Relaxed structures: P6/mmm YCo5(11-21) on P213 CoSi(100)

1 cell of YCo5(11-21) on 2 of CoSi(100), with [1-213] along [011]; the film is strained by +2.7% and −4.9% in the plane and +1.2% along its normal. The learned potential PET-MAD placed the film on the substrate, for up to three pairs of terminations. DFT then relaxed up to 6 Å on each side of the interface, with the rest of the substrate held and the rest of the film rigid, and the same atoms of each slab alone.

The interface (54 Co, 24 Si and 6 Y atoms), relaxed in r2SCAN+rVV10:
84
Lattice="4.3759 4.3759 0 -4.3759 4.3759 0 0 0 38.4" pbc="T T F"
Si -1.705 2.561 7.04
Si -1.705 6.937 7.04
Co 0.473 1.757 7.107
Co 0.473 6.132 7.107
Si 0.418 3.941 7.683
Si 0.418 8.317 7.683
Co -1.732 4.793 7.916
Co 2.644 4.793 7.916
Si -0.408 1.772 9.182
Co -2.637 2.651 9.195
Co 1.739 2.651 9.195
Si -0.408 6.148 9.182
Si -2.607 4.781 9.997
Si 1.769 4.781 9.997
Co -0.46 3.902 10.076
Co -0.46 8.278 10.076
Co 0.455 1.722 11.329
Co 0.455 6.098 11.329
Si -1.78 2.591 11.369
Si -1.78 6.967 11.369
Si -3.966 3.966 12.184
Si 0.41 3.966 12.184
Co -1.732 4.832 12.229
Co 2.644 4.832 12.229
Co -2.644 2.644 13.506
Co 1.732 2.644 13.506
Si -0.41 1.778 13.552
Si -0.41 6.154 13.552
Co -0.461 3.91 14.423
Co 3.913 3.917 14.423
Si -2.599 4.778 14.363
Si 1.775 4.78 14.367
Co 0.456 1.701 15.695
Si -1.79 2.588 15.746
Co 0.453 6.082 15.692
Si -1.782 6.962 15.742
Si 0.378 3.955 16.578
Co -1.766 4.822 16.599
Co 2.608 4.817 16.603
Si 0.384 8.329 16.576
Co 1.682 2.603 17.838
Si -0.384 6.112 17.946
Co 1.707 6.974 17.868
Si -0.457 1.751 17.968
Co 3.836 3.912 18.729
Co -0.526 3.92 18.773
Si -2.716 4.721 18.778
Si 1.714 4.726 18.825
Co -1.367 6.247 19.977
Co 0.48 7.597 20.723
Y 0.363 2.001 20.81
Co 0.507 5.04 20.754
Co -1.756 4.109 20.915
Co 2.656 4.104 20.975
Co 2.01 6.298 21.98
Y -0.831 6.29 22.929
Co -0.867 3.362 23.046
Co -3.051 4.097 22.98
Co 1.323 4.096 22.989
Co 3.53 4.839 23.032
Co 0.727 1.901 24.053
Co 2.289 3.295 25.113
Co 0.102 4.09 25.11
Co -2.093 4.856 25.116
Y 2.274 6.267 25.119
Co 0.097 8.447 25.107
Co -0.522 6.267 26.195
Y 1.041 1.891 27.247
Co -3.335 3.349 27.247
Co -1.147 4.079 27.247
Co 3.229 4.079 27.247
Co 1.041 4.808 27.247
Co -1.773 1.891 28.3
Co -0.211 0.432 29.352
Co -0.211 3.349 29.352
Co -2.399 4.079 29.352
Co 1.977 4.079 29.352
Y -0.211 6.267 29.352
Co 1.352 1.891 30.404
Y -1.462 1.891 31.457
Co 2.914 3.349 31.457
Co -3.65 4.079 31.457
Co 0.726 4.079 31.457
Co -1.462 4.808 31.457

The strained slab of P6/mmm YCo5(11-21) alone (30 Co and 6 Y atoms), relaxed in r2SCAN+rVV10:
36
Lattice="4.3759 4.3759 0 -4.3759 4.3759 0 0 0 25.6" pbc="T T F"
Co -1.179 6.24 7.024
Y 0.272 1.864 7.962
Co 0.39 4.901 8.005
Co 0.39 7.579 8.005
Co 2.495 3.909 8.101
Co -1.881 4.196 8.101
Co 1.965 6.24 9.06
Co -0.918 3.297 10.138
Co 1.274 4.045 10.136
Co -3.102 4.06 10.136
Co 3.458 4.807 10.138
Y -0.889 6.24 10.097
Co 0.674 1.864 11.198
Co 0.04 4.056 12.23
Co 0.04 8.425 12.23
Co 2.227 3.29 12.264
Co -2.148 4.814 12.264
Y 2.227 6.24 12.262
Co -0.58 6.24 13.326
Y 0.983 1.864 14.379
Co -1.205 4.052 14.379
Co 3.171 4.052 14.379
Co 0.983 4.782 14.379
Co 0.983 7.699 14.379
Co -1.831 1.864 15.431
Co -0.269 0.406 16.483
Co -0.269 3.323 16.483
Co -2.457 4.052 16.483
Co 1.919 4.052 16.483
Y -0.269 6.24 16.483
Co 1.294 1.864 17.535
Y -1.52 1.864 18.588
Co 2.856 3.323 18.588
Co -3.708 4.052 18.588
Co 0.668 4.052 18.588
Co -1.52 4.782 18.588

The interface (54 Co, 24 Si and 6 Y atoms), relaxed in r2SCAN+rVV10:
84
Lattice="4.3759 4.3759 0 -4.3759 4.3759 0 0 0 38.4" pbc="T T F"
Si -1.705 2.561 6.694
Si -1.705 6.937 6.694
Co 0.473 1.757 6.76
Co 0.473 6.132 6.76
Si 0.418 3.941 7.336
Si 0.418 8.317 7.336
Co -1.732 4.793 7.569
Co 2.644 4.793 7.569
Si -0.408 1.772 8.836
Co -2.637 2.651 8.848
Co 1.739 2.651 8.848
Si -0.408 6.148 8.836
Si -2.607 4.781 9.65
Si 1.769 4.781 9.65
Co -0.46 3.902 9.729
Co -0.46 8.278 9.729
Co 0.455 1.722 10.982
Si -1.78 2.591 11.023
Co 0.455 6.098 10.982
Si -1.78 6.967 11.023
Si -3.966 3.966 11.837
Si 0.41 3.966 11.837
Co -1.732 4.832 11.882
Co 2.644 4.832 11.882
Si -0.41 1.778 13.205
Co -2.644 2.644 13.159
Co 1.732 2.644 13.159
Si -0.41 6.154 13.205
Si -2.601 4.782 14.018
Si 1.77 4.785 14.015
Co -0.457 3.917 14.072
Co -0.456 8.289 14.063
Co 0.456 1.713 15.352
Si -1.783 2.594 15.391
Co 0.442 6.098 15.358
Si -1.784 6.964 15.397
Si 0.395 3.972 16.23
Co 2.64 4.802 16.21
Si 0.389 8.303 16.215
Co -1.729 4.824 16.267
Si -0.438 1.794 17.543
Co -2.63 2.671 17.549
Co 1.684 2.653 17.545
Si -0.452 6.134 17.674
Si -2.756 4.85 18.309
Si 1.832 4.826 18.307
Co -0.466 8.227 18.519
Co -0.492 3.985 18.579
Co 0.67 6.069 19.753
Co -1.685 6.075 19.893
Co -2.66 3.733 20.249
Co 1.71 3.779 20.268
Y -0.458 1.661 20.35
Co -0.414 7.526 21.238
Y -0.394 4.688 22.12
Co 1.797 2.398 22.223
Co 1.751 6.746 22.22
Co -3.342 4.575 22.418
Co 2.569 4.556 22.466
Co -0.404 1.853 23.364
Co -1.786 3.43 24.377
Co 1.001 3.418 24.374
Co -2.584 5.605 24.417
Co 1.789 5.614 24.423
Y -0.387 7.73 24.436
Co -0.391 4.977 25.486
Y -0.391 2.164 26.538
Co -2.579 4.351 26.538
Co 1.797 4.351 26.538
Co -1.849 6.54 26.538
Co 1.068 6.54 26.538
Co -0.391 8.102 27.59
Co -2.579 3.1 28.643
Co 1.797 3.1 28.643
Co -3.308 5.288 28.643
Y -0.391 5.288 28.643
Co 2.527 5.288 28.643
Co -0.391 2.474 29.695
Co 1.797 1.849 30.747
Co -1.849 4.037 30.747
Co 1.068 4.037 30.747
Y 3.985 4.037 30.747
Co 1.797 6.225 30.747
Co -0.391 5.599 31.799

The strained slab of P6/mmm YCo5(11-21) alone (30 Co and 6 Y atoms), relaxed in r2SCAN+rVV10:
36
Lattice="4.3759 4.3759 0 -4.3759 4.3759 0 0 0 25.6" pbc="T T F"
Y -0.463 1.526 6.971
Co -1.761 5.738 6.988
Co 0.835 5.739 6.988
Co -2.689 3.608 7.074
Co 1.764 3.608 7.074
Co -0.463 7.407 7.991
Co 1.719 2.354 9.031
Co 1.731 6.73 9.031
Co -3.411 4.559 9.094
Y -0.463 4.595 9.089
Co 2.485 4.559 9.094
Co -0.463 1.766 10.138
Co -1.875 3.321 11.202
Co 0.949 3.321 11.202
Co -2.656 5.514 11.191
Co 1.73 5.514 11.191
Y -0.463 7.69 11.2
Co -0.463 4.892 12.274
Y -0.463 2.079 13.326
Co -2.651 4.267 13.326
Co 1.725 4.267 13.326
Co -1.922 6.455 13.326
Co 0.995 6.455 13.326
Co -0.463 8.017 14.379
Co -2.651 3.015 15.431
Co 1.725 3.015 15.431
Co -3.38 5.203 15.431
Y -0.463 5.203 15.431
Co 2.454 5.203 15.431
Co -0.463 2.39 16.483
Co 1.725 1.764 17.535
Co -1.922 3.952 17.535
Co 0.996 3.952 17.535
Y 3.913 3.952 17.535
Co 1.725 6.14 17.535
Co -0.463 5.514 18.588
